Relaxed structures: Hf5Ge3N

One point defect at a time was put into Hf5Ge3N: Ge vacancy; Hf vacancy (17-fold site); C interstitial. The perfect cell has 36 atoms. Its lattice was held, and the atoms relaxed.

Hf5Ge3N (P63/mcm), relaxed in r2SCAN:
{"group": "P6_3/mcm", "cell": {"a": 7.88, "c": 5.58}, "sites": [["Ge", "6g", 0, 0.4037, 0.75], ["Hf", "4d", "1/3", "2/3", 0], ["Hf", "6g", 0, 0.2334, 0.25], ["N", "2b", 0, 0, 0]]}

Hf5Ge3N (P63/mcm), relaxed in PBEsol:
{"group": "P6_3/mcm", "cell": {"a": 7.836, "c": 5.538}, "sites": [["Ge", "6g", 0, 0.4041, 0.75], ["Hf", "4d", "1/3", "2/3", 0], ["Hf", "6g", 0, 0.2331, 0.25], ["N", "2b", 0, 0, 0]]}

A neutral Ge vacancy in Hf5Ge3N (P63/mcm), 36-atom cell, relaxed in r2SCAN:
{"group": "Amm2", "cell": {"a": 11.161, "b": 13.649, "c": 7.88}, "sites": [["Ge", "2a", 0, 0, 0.5979], ["Ge", "4c", 0.2497, 0, 0.4017], ["Ge", "4d", 0, 0.2013, 0.2042], ["Ge", "4e", 0.5, 0.2024, 0.1992], ["Ge", "8f", 0.2557, 0.202, 0.8003], ["Hf", "2a", 0, 0, 0.2347], ["Hf", "2b", 0.5, 0, 0.2215], ["Hf", "4c", 0.2442, 0, 0.7704], ["Hf", "4d", 0, 0.1178, 0.8847], ["Hf", "4e", 0.5, 0.116, 0.8801], ["Hf", "8f", 0.126, 0.1674, 0.5023], ["Hf", "8f", 0.2489, 0.1173, 0.1161], ["Hf", "8f", 0.3764, 0.1587, 0.5013], ["N", "4c", 0.1246, 0, 0.002], ["N", "4c", 0.3749, 0, 0.9928]]}

A neutral Ge vacancy in Hf5Ge3N (P63/mcm), 36-atom cell, relaxed in PBEsol:
{"group": "Amm2", "cell": {"a": 11.075, "b": 13.572, "c": 7.836}, "sites": [["Ge", "2a", 0, 0, 0.5976], ["Ge", "4c", 0.2487, 0, 0.4016], ["Ge", "4d", 0, 0.2016, 0.2044], ["Ge", "4e", 0.5, 0.2029, 0.1993], ["Ge", "8f", 0.2559, 0.2024, 0.8001], ["Hf", "2a", 0, 0, 0.2343], ["Hf", "2b", 0.5, 0, 0.2223], ["Hf", "4c", 0.2444, 0, 0.77], ["Hf", "4d", 0, 0.1175, 0.8851], ["Hf", "4e", 0.5, 0.1157, 0.8805], ["Hf", "8f", 0.1261, 0.1675, 0.5024], ["Hf", "8f", 0.2492, 0.117, 0.1157], ["Hf", "8f", 0.3765, 0.1585, 0.5012], ["N", "4c", 0.1245, 0, 0.002], ["N", "4c", 0.3746, 0, 0.9932]]}

A neutral Hf vacancy (17-fold site) in Hf5Ge3N (P63/mcm), 36-atom cell, relaxed in r2SCAN:
{"group": "Amm2", "cell": {"a": 11.161, "b": 13.649, "c": 7.88}, "sites": [["Ge", "2a", 0, 0, 0.5954], ["Ge", "2b", 0.5, 0, 0.6029], ["Ge", "4c", 0.2447, 0, 0.3998], ["Ge", "4d", 0, 0.2009, 0.2022], ["Ge", "4e", 0.5, 0.2005, 0.2059], ["Ge", "8f", 0.2501, 0.2022, 0.7992], ["Hf", "2a", 0, 0, 0.2317], ["Hf", "4c", 0.2465, 0, 0.7618], ["Hf", "4d", 0, 0.1167, 0.8825], ["Hf", "4e", 0.5, 0.111, 0.8959], ["Hf", "8f", 0.1248, 0.1677, 0.5014], ["Hf", "8f", 0.2531, 0.113, 0.1139], ["Hf", "8f", 0.3749, 0.1645, 0.5031], ["N", "4c", 0.1236, 0, 0.9988], ["N", "4c", 0.3679, 0, 0.9862]]}

A neutral Hf vacancy (17-fold site) in Hf5Ge3N (P63/mcm), 36-atom cell, relaxed in PBEsol:
{"group": "Amm2", "cell": {"a": 11.075, "b": 13.572, "c": 7.836}, "sites": [["Ge", "2a", 0, 0, 0.5949], ["Ge", "2b", 0.5, 0, 0.6001], ["Ge", "4c", 0.2463, 0, 0.4006], ["Ge", "4d", 0, 0.2012, 0.2022], ["Ge", "4e", 0.5, 0.1999, 0.2064], ["Ge", "8f", 0.2497, 0.2023, 0.7992], ["Hf", "2a", 0, 0, 0.2309], ["Hf", "4c", 0.2465, 0, 0.7619], ["Hf", "4d", 0, 0.1165, 0.8827], ["Hf", "4e", 0.5, 0.1111, 0.8947], ["Hf", "8f", 0.1248, 0.1674, 0.5012], ["Hf", "8f", 0.2535, 0.113, 0.1139], ["Hf", "8f", 0.3749, 0.1654, 0.5037], ["N", "4c", 0.1237, 0, 0.9987], ["N", "4c", 0.3685, 0, 0.9875]]}

A neutral C interstitial in Hf5Ge3N (P63/mcm), 36-atom cell, relaxed in r2SCAN:
37
Lattice="7.8801 0 0 -3.94 6.8244 0 0 0 11.1609" pbc="T T T"
Hf 3.961 2.296 0.028
Hf 0.008 4.578 0.028
Ge 1.58 2.737 1.202
Hf 3.035 5.256 1.188
Hf 1.837 0.001 1.407
Ge 4.68 0.062 1.426
Hf -0.918 1.592 1.407
Ge -2.286 4.084 1.426
N 0.091 0.158 2.76
Hf 3.73 2.47 2.854
Hf 0.274 4.465 2.854
C 2.727 4.724 3.175
Ge 6.26 2.73 4.12
Ge -0.766 6.787 4.12
Hf 4.75 5.185 4.158
Hf 2.115 6.706 4.158
Hf 0.869 1.505 4.25
Ge 2.228 3.859 4.784
Hf 4.002 2.143 5.649
Hf -0.145 4.537 5.649
N 3.892 6.741 5.581
Hf 6.939 1.549 6.999
Hf -2.128 6.784 6.999
Ge 1.551 2.686 7.096
Ge 5.488 4.029 7.058
Hf 2.995 5.187 7.08
Ge 0.745 6.767 7.058
Hf 3.929 2.247 8.413
Hf -0.019 4.526 8.413
N 3.934 6.814 8.387
Hf 6.032 0.016 9.752
Hf 0.918 1.59 9.783
Ge 6.287 2.756 9.791
Ge 2.349 4.068 9.765
Hf -3.002 5.232 9.752
Ge -0.757 6.823 9.791
N 0.021 0.037 11.144

A neutral C interstitial in Hf5Ge3N (P63/mcm), 36-atom cell, relaxed in PBEsol:
37
Lattice="7.8357 0 0 -3.9178 6.7859 0 0 0 11.075" pbc="T T T"
Hf 3.94 2.282 0.028
Hf 0.006 4.553 0.028
Ge 1.572 2.722 1.189
Hf 3.022 5.235 1.172
Ge 4.647 0.059 1.418
Hf 6.923 1.579 1.395
Ge -2.273 4.054 1.418
Hf -2.095 6.785 1.395
N 0.075 0.13 2.741
Hf 3.704 2.46 2.833
Hf 0.278 4.437 2.833
C 2.702 4.68 3.143
Ge 6.224 2.715 4.084
Hf 4.719 5.158 4.123
Ge -0.761 6.748 4.084
Hf 2.108 6.666 4.123
Hf 0.864 1.496 4.218
Ge 2.216 3.838 4.765
N 3.872 6.706 5.545
Hf 3.984 2.129 5.605
Hf -0.148 4.515 5.605
Hf 6.903 1.538 6.939
Hf -2.119 6.747 6.939
Ge 1.544 2.674 7.046
Ge 5.459 4.005 7.004
Hf 2.984 5.168 7.026
Ge 0.739 6.73 7.004
Hf 3.908 2.235 8.348
Hf -0.018 4.502 8.348
N 3.915 6.782 8.324
Ge 3.171 0 9.717
Hf 6.005 0.02 9.678
Hf 0.913 1.582 9.703
Ge -1.585 2.746 9.717
Ge 2.336 4.047 9.692
Hf -2.985 5.21 9.678
N 0.026 0.045 11.056
